Relaxed crystal structures

Sc5Se5S2 (C2/m), relaxed in r2SCAN:
{"group": "C2/m", "cell": {"a": 12.494, "b": 3.724, "c": 11.385, "beta": 104.89}, "sites": [["Sc", "2a", 0, 0, 0], ["Sc", "4i", 0.1099, 0, 0.4147], ["Sc", "4i", 0.3104, 0, 0.1885], ["Se", "2d", 0, 0.5, 0.5], ["Se", "4i", 0.2559, 0, 0.6455], ["Se", "4i", 0.3401, 0, 0.9484], ["S", "4i", 0.0388, 0, 0.7888]]}

In3Se2S2 (C2/m), relaxed in r2SCAN:
{"group": "C2/m", "cell": {"a": 19.233, "b": 3.968, "c": 9.516, "beta": 104.24}, "sites": [["In", "2a", 0, 0, 0], ["In", "2d", 0, 0.5, 0.5], ["In", "4i", 0.2115, 0, 0.832], ["In", "4i", 0.1481, 0, 0.4144], ["S", "4i", 0.0865, 0, 0.6196], ["S", "4i", 0.7368, 0, 0.6517], ["Se", "4i", 0.5665, 0, 0.2769], ["Se", "4i", 0.6596, 0, -0.0253]]}
